Relaxed structures: amorphous Sn70Zr30 oxide

A learned potential made each cell by melting and quenching, and DFT then relaxed it at 0 K.

A cell of the glass, with its volume free (O66Sn23Zr10), relaxed in r2SCAN+rVV10:
99
Lattice="10.8066 0 0 0 10.8066 0 0 0 10.8066" pbc="T T T"
O 6.737 9.67 0.008
O 2.019 9.475 0.078
O 1.017 1.4 0.338
O 3.566 3.235 0.448
O 9.255 8.264 0.478
Sn 4.725 5.079 0.932
Sn 9.843 1.238 1.042
O 6.051 1.588 1.06
O 8.724 3.139 1.137
O 1.241 4.186 1.329
Sn 7.723 7.298 1.354
Sn 10.057 4.659 1.626
Zr 0.64 8.535 1.553
O 5.953 6.495 1.727
Sn 6.378 10.515 1.841
Sn 1.966 2.319 1.865
O 4.662 9.634 1.925
O 10.454 10.311 1.889
O 8.229 0.71 2.251
O 0.473 6.448 2.26
Sn 7.059 2.626 2.486
O 3.631 5.879 2.5
O 10.777 2.197 2.599
O 5.598 4.047 2.604
O 8.664 5.978 2.559
O 7.524 8.96 2.574
O 2.141 8.418 2.787
O 2.561 0.868 3.108
Sn 1.874 5.212 3.172
O 10.156 8.397 3.362
O 6.138 1.049 3.539
O 2.655 3.404 3.479
Zr 3.914 8.806 3.515
O 10.588 4.523 3.627
Sn 9.061 10.03 3.551
Sn 5.323 5.657 3.866
O 8.189 3.082 3.975
Sn 10.175 6.558 4.054
O 5.329 7.56 4.188
Zr 10.011 2.61 4.529
O 9.967 0.551 4.753
O 4.299 10.37 4.812
Sn 2.672 1.825 4.863
O 1.261 6.163 4.91
O 3.839 5.138 5.213
O 7.59 9.908 5.176
O 6.368 4.69 5.355
Zr 6.121 0.617 5.495
O 8.857 6.722 5.456
O 1.026 2.718 5.646
O 3.049 8.099 5.707
O 4.399 2.243 5.79
O 10.175 8.911 6.015
O 1.977 0.266 6.103
O 9.599 3.978 6.066
Sn 8.024 5.166 6.445
Sn 2.62 6.296 6.466
Sn 3.432 9.805 6.549
O 7.147 1.883 6.607
Zr 8.312 8.547 6.649
Zr 10.783 10.636 6.71
Zr 4.874 4.044 6.763
O 7.03 6.926 6.918
O 5.244 10.423 7.194
O 10.043 1.678 7.268
O 2.369 4.431 7.299
Zr 0.191 3.439 7.56
O 4.421 6.055 7.581
O 8.737 10.348 7.727
O 6.726 4.521 7.952
O 9.32 5.342 8.099
O 1.617 7.097 8.107
Sn 8.236 1.441 8.246
O 9.443 7.971 8.529
O 6.886 8.845 8.455
O 3.161 9.629 8.526
O 4.388 3.288 8.649
Sn 5.922 6.938 8.555
O 0.58 10.286 8.563
O 1.718 2.251 8.723
O 8.987 3.032 9.131
O 6.45 1.08 9.173
Sn 10.601 6.48 9.203
Zr 5.29 10.06 9.233
O 0.691 4.618 9.275
Sn 2.611 4.039 9.382
Sn 1.948 0.367 9.652
Sn 7.948 4.621 9.666
Sn 2.643 7.868 9.723
O 4.662 8.052 9.71
Zr 8.547 9.376 9.73
O 9.096 0.499 10.149
O 3.963 0.684 10.067
O 7.139 6.491 10.074
Sn 5.194 2.296 10.208
O 3.461 5.742 10.256
O 6.209 4.027 10.684
O 9.429 5.548 10.749
O 0.964 7.218 10.65

A cell of the glass, with its volume free (O66Sn23Zr10), relaxed in r2SCAN+rVV10:
99
Lattice="10.8398 0 0 0 10.8398 0 0 0 10.8398" pbc="T T T"
O 6.031 5.994 0.035
O 9.58 7.429 0.005
O 10.578 0.566 0.079
Sn 8.559 1.17 0.367
Sn 5.163 2.152 0.512
O 3.062 7.115 0.487
Sn 7.437 4.698 0.552
Sn 1.596 0.706 0.834
O 1.648 2.891 0.897
O 1.346 9.411 0.972
O 9.347 5.237 1.06
O 7.256 8.193 1.193
O 7.932 2.873 1.393
O 5.043 9.577 1.526
O 3.388 1.306 1.748
O 4.563 3.861 1.756
O 9.806 9.046 1.963
O 8.381 0.39 2.175
Zr 9.136 7.048 2.215
O 7.178 5.683 2.344
O 5.782 1.601 2.436
Sn 2.718 6.884 2.41
O 0.673 7.128 2.401
Sn 2.792 3.301 2.505
O 0.592 0.54 2.641
O 4.658 6.629 2.759
Sn 6 8.104 2.761
Sn 4.54 0.103 3.015
Zr 0.615 9.239 3.147
O 2.241 5.102 3.182
Sn 7.724 1.881 3.292
O 2.698 9.986 3.332
Zr 5.76 4.806 3.491
O 9.729 5.581 3.681
O 7.739 7.872 3.699
O 5.207 9.333 4.102
O 9.537 2.335 4.24
O 2.017 2.524 4.153
O 7.39 3.729 4.177
O 2.197 7.784 4.213
O 10.14 7.994 4.387
Sn 0.361 1.315 4.467
Zr 0.603 6.376 4.552
O 6.792 1.118 4.861
O 4.636 3.636 4.934
O 4.073 0.604 4.969
O 5.996 6.109 4.98
O 0.385 10.225 5.061
Zr 9.127 4.33 5.197
Sn 3.334 9.479 5.213
O 0.461 4.569 5.447
Sn 8.357 7.871 5.584
Sn 2.182 3.417 6.023
Zr 5.465 1.684 6.16
O 8.599 6.01 6.155
O 0.723 1.978 6.318
O 3.043 5.31 6.323
O 4.127 8.056 6.263
O 6.993 9.17 6.424
Sn 5.055 5.266 6.455
O 0.833 7.348 6.526
O 3.517 2.277 7.046
O 2.27 10.154 7.011
O 9.064 3.382 7.122
O 9.333 8.851 7.062
Sn 0.384 9.443 7.085
O 6.02 3.669 7.163
O 7.03 1.32 7.589
Sn 5.357 8.667 7.646
O 4.818 10.735 7.583
O 10.042 0.301 7.703
O 1.339 4.041 7.816
Sn 1.803 6.095 7.792
Zr 8.099 10.43 7.911
O 5.494 6.526 7.97
Zr 10.511 2.292 8.141
Sn 3.174 0.762 8.372
Sn 7.465 3.228 8.462
O 2.967 7.509 8.546
O 6.906 9.025 8.88
O 1.457 1.646 9.002
O 0.628 9.161 9.151
O 8.785 2.008 9.403
O 8.237 4.912 9.435
O 3.255 4.956 9.369
O 0.836 6.399 9.483
Sn 2.054 3.455 9.769
O 10.833 3.688 9.847
Zr 4.53 6.414 9.845
O 4.678 8.606 9.789
O 3.799 2.245 9.871
Sn 10.042 5.566 10.069
Zr 2.452 8.671 10.098
O 8.509 10.192 10.129
O 6.312 3.374 10.208
O 2.887 10.661 10.184
O 6.409 0.664 10.699
Sn 10.22 9.313 10.808
Sn 6.366 9.467 10.774

A cell of the glass, with its volume free (O68Sn24Zr10), relaxed in r2SCAN+rVV10:
102
Lattice="10.9331 0 0 0 10.9331 0 0 0 10.9331" pbc="T T T"
Zr 4.899 6.354 0.04
O 3.847 2.968 0.076
O 6.874 7.246 0.342
O 1.57 7.78 0.505
Sn 2.733 9.399 0.458
Zr 6.003 3.421 0.701
O 7.743 4.622 0.704
O 9.782 0.019 0.788
Zr 1.319 5.895 0.782
O 1.694 1.649 0.891
O 10.048 5.622 1.057
O 5.09 4.909 1.449
O 7.028 9.989 1.38
O 9.526 8.231 1.497
Zr 5.376 0.293 1.581
O 7.78 1.918 1.567
Sn 9.205 3.657 1.57
Zr 2.936 2.659 1.981
O 4.814 7.461 1.998
O 1.321 9.974 2.046
O 4.92 2.108 2.244
O 2.317 4.539 2.241
Sn 6.713 8.138 2.193
O 3.907 9.981 2.159
O 0.022 3.339 2.39
Sn 10.302 9.889 2.409
O 0.754 6.458 2.807
O 7.796 6.755 3.054
Sn 9.745 6.914 3.094
O 9.834 0.664 3.482
O 8.364 3.529 3.545
O 2.141 1.361 3.606
Sn 7.971 1.544 3.582
Sn 2.627 10.188 3.675
O 6.476 0.284 3.792
Sn 0.833 4.625 3.758
Sn 4.338 7.259 4.034
O 5.9 8.618 4.126
O 9.811 8.744 4.093
O 2.707 8.268 4.156
O 5.125 5.528 4.286
O 9.973 5.43 4.452
O 0.96 10.221 4.748
Sn 0.486 1.274 4.854
O 4.028 3.033 5.016
O 0.004 3.165 5.103
O 2.161 5.145 5.131
O 4.011 10.753 5.072
Zr 9 3.949 5.536
Sn 5.938 10.15 5.496
O 8.034 2.058 5.55
Sn 4.306 4.782 5.921
Sn 10.64 9.232 5.939
O 10.159 0.338 6.212
Sn 3.886 1.547 6.196
O 0.168 7.267 6.246
O 3.779 6.809 6.314
O 1.898 1.271 6.433
O 7.698 10.271 6.565
O 8.274 5.517 6.657
O 5.929 4.169 6.911
Sn 1.791 6.106 6.855
O 5.532 0.739 6.963
O 5.672 8.699 6.969
Sn 8.607 1.073 7.259
O 9.331 8.613 7.425
O 9.414 2.923 7.458
O 0.12 5.035 7.539
O 3.025 4.534 7.628
Sn 9.683 6.549 7.684
O 0.792 9.699 7.652
Sn 7.331 8.925 8.132
Sn 1.887 0.373 8.234
Zr 3.967 8.057 8.214
O 3.547 10.171 8.236
Sn 6.747 5.289 8.277
O 2.137 7.353 8.331
O 3.616 1.865 8.397
O 7.771 7.044 8.684
O 7.452 1.253 8.841
O 5.257 6.627 8.819
Sn 10.382 3.705 9.01
Sn 5.046 0.535 9.088
O 1.068 2.097 9.079
O 9.843 0.336 9.15
Sn 10.525 9.259 9.242
O 8.903 5.077 9.261
Zr 2.803 3.736 9.519
O 10.411 7.257 9.53
O 6.296 9.948 9.487
O 5.836 4.458 9.866
O 8.597 9.185 9.921
O 1.227 10.332 10.116
O 0.927 4.417 10.17
O 3.995 8.216 10.33
Zr 7.964 0.194 10.544
O 3.073 5.511 10.593
O 9.732 2.657 10.685
Sn 0.181 1.174 10.757
O 6.064 1.276 10.79
Zr 8.704 6.625 10.794
O 3.977 0.017 10.861

A cell of the glass, with its volume free (O66Sn23Zr10), relaxed in r2SCAN+rVV10:
99
Lattice="10.7649 0 0 0 10.7649 0 0 0 10.7649" pbc="T T T"
Sn 7.589 0.949 0.002
Zr 1.581 8.748 0.105
O 5.045 2.799 0.153
Sn 4.262 0.881 0.333
O 1.774 6.164 0.309
O 9.829 4.511 0.527
O 10.628 7.742 0.77
Sn 0.556 0.998 0.935
O 2.46 1.799 0.911
Sn 3.863 6.933 1
O 5.436 8.055 1.019
Sn 3.269 3.696 1.064
O 6.113 0.353 1.229
O 9.031 0.322 1.334
Zr 9.053 8.887 1.398
Sn 8.04 4.645 1.633
Sn 0.221 5.839 1.56
O 4.328 5.224 1.742
O 0.848 9.959 1.819
O 2.47 8.057 1.929
O 7.505 2.787 2.056
O 1.559 4.237 2.137
O 3.811 10.639 2.12
O 8.927 6.322 2.215
Sn 5.594 9.483 2.368
O 10.7 1.965 2.514
O 4.178 2.728 2.729
O 7.518 9.057 2.798
O 9.875 8.33 3.186
Zr 8.816 1.909 3.265
O 9.649 4.155 3.345
O 6.671 5.097 3.285
O 0.657 6.412 3.523
Zr 1.116 8.626 3.517
O 4.793 8.097 3.675
Sn 3.592 1.013 3.762
Sn 0.737 3.396 3.797
Sn 5.454 3.629 3.994
O 7.968 0.412 4.206
O 5.258 10.51 4.193
O 1.843 1.775 4.307
Zr 9.425 6.13 4.389
Sn 5.882 6.633 4.421
O 10.638 10.172 4.454
Zr 8.65 9.218 4.624
O 7.722 7.24 4.726
O 2.544 10.206 4.746
O 7.233 2.81 4.803
O 4.487 5.205 4.842
O 2.486 7.712 4.941
O 4.736 2.096 5.145
O 10.069 2.163 5.109
O 1.72 4.145 5.349
Sn 6.372 0.827 5.528
Sn 4.035 9.045 5.52
O 10.027 7.798 5.619
Sn 0.756 0.659 5.67
Sn 2.382 5.909 5.706
O 9.186 4.865 5.845
O 5.235 7.496 6.14
O 7.297 9.682 6.091
Sn 8.542 3.073 6.447
O 4.886 10.628 6.703
O 7.489 1.352 7.067
O 0.969 6.43 7.07
O 10.548 10.083 7.202
O 1.54 1.396 7.359
O 3.346 5.622 7.495
O 3.308 8.709 7.472
Zr 10.367 7.857 7.597
O 9.847 2.424 7.817
O 4.899 3.291 7.971
Sn 4.677 7.135 8.049
O 7.899 4.122 8.095
O 8.371 8.189 8.07
Zr 7.332 9.986 8.07
Zr 2.964 2.994 8.239
Sn 10.621 0.762 8.631
O 0.937 4.201 8.599
O 6.14 5.929 8.59
O 5.749 8.753 8.65
Sn 4.225 10.197 8.562
Sn 1.845 5.956 9.01
O 9.618 6.085 8.956
O 3.44 1.252 9.139
O 1.054 7.918 9.091
O 8.756 0.045 9.318
Sn 6.258 3.797 9.332
Zr 9.764 3.935 9.269
O 6.038 0.408 9.396
Sn 7.779 6.759 9.449
O 3.569 7.053 9.746
O 3.054 4.16 9.873
O 7.861 2.766 10.145
O 0.713 10.438 10.106
O 10.668 2.121 10.179
O 3.489 9.807 10.411
O 7.076 5.227 10.742
O 7.923 8.246 10.725

A cell of the glass, with its volume free (O66Sn23Zr10), relaxed in r2SCAN+rVV10:
99
Lattice="10.9043 0 0 0 10.9043 0 0 0 10.9043" pbc="T T T"
O 9.692 0.567 0.141
O 2.29 2.567 0.065
Zr 4.056 3.532 0.092
Zr 1.481 8.949 0.131
O 6.908 0.782 0.181
Sn 4.425 6.981 0.269
O 2.889 10.44 0.413
Sn 0.011 5.71 0.466
Sn 10.654 2.224 0.869
Sn 9.213 9.711 1.033
O 6.222 6.57 1.192
O 8.969 5.462 1.31
O 1.041 7.122 1.368
O 8.816 2.82 1.523
O 3.76 5.354 1.459
O 5.469 3.159 1.634
O 0.318 4.065 1.593
O 8.524 7.948 1.611
Sn 4.424 9.922 1.65
O 3.322 8.172 1.753
Sn 7.113 1.753 1.861
O 0.248 9.771 1.851
O 8.06 10.839 2.419
O 0.738 1.627 2.483
O 5.468 0.61 2.726
O 5.893 8.862 2.657
O 3.134 3.185 2.897
Sn 2.296 6.925 3.034
Zr 7.171 7.185 2.956
Zr 8.673 4.343 3.072
Sn 4.83 4.608 3.079
O 3.005 10.851 3.065
O 6.756 5.111 3.165
Sn 1.194 3.498 3.412
Zr 0.933 10.581 3.53
O 7.548 2.642 3.736
Sn 3.962 1.573 3.766
O 1.425 5.391 3.859
Sn 6.8 10.156 3.929
O 4.115 6.399 3.978
O 8.849 6.161 4.106
O 1.377 8.419 4.059
O 10.198 3.491 4.196
O 8.127 8.746 4.313
O 10.112 0.228 4.374
O 5.02 3.194 4.591
O 1.386 2.102 5.01
O 6.511 6.879 5.093
O 5.124 9.431 5.124
O 6.588 0.575 5.377
Sn 10.184 1.866 5.4
O 3.79 1.011 5.635
Sn 6.642 2.603 5.673
Sn 8.385 7.316 5.714
O 1.401 10.362 5.75
Sn 4.773 7.501 5.782
Sn 1.121 8.443 6.109
O 8.555 2.457 6.309
O 2.862 7.614 6.388
O 10.185 7.801 6.373
Sn 2.087 1.089 6.719
Zr 5.11 10.721 6.816
O 6.919 4.306 6.893
O 4.573 6.064 7.232
O 0.076 1.519 7.256
O 1.999 4.999 7.349
O 5.711 1.87 7.373
O 10.281 4.423 7.506
O 5.158 8.693 7.52
O 7.959 7.56 7.661
O 3.331 0.005 7.972
Sn 8.565 3.73 7.994
O 9.491 10.075 8.097
O 1.019 7.96 8.156
O 2.366 2.397 8.258
Zr 2.686 6.524 8.274
Sn 0.964 3.829 8.547
Zr 5.793 5.13 8.511
O 6.407 10.657 8.488
Zr 9.814 8.184 8.567
O 8.322 1.987 8.935
Sn 10.095 0.763 9.017
Sn 6.321 8.809 9.136
O 7.759 5.023 9.323
Sn 6.34 1.569 9.357
O 6.009 6.859 9.631
O 1.017 10.849 9.608
O 5.717 3.493 9.696
O 4.005 5.311 9.746
Sn 2.726 0.925 9.78
O 10.698 2.658 9.795
O 1.311 5.235 9.927
O 9.796 6.514 9.925
O 2.843 7.686 10.085
O 8.056 8.59 10.092
O 4.52 1.501 10.301
O 10.488 8.892 10.479
Zr 7.899 6.559 10.762
O 5.193 8.973 10.876
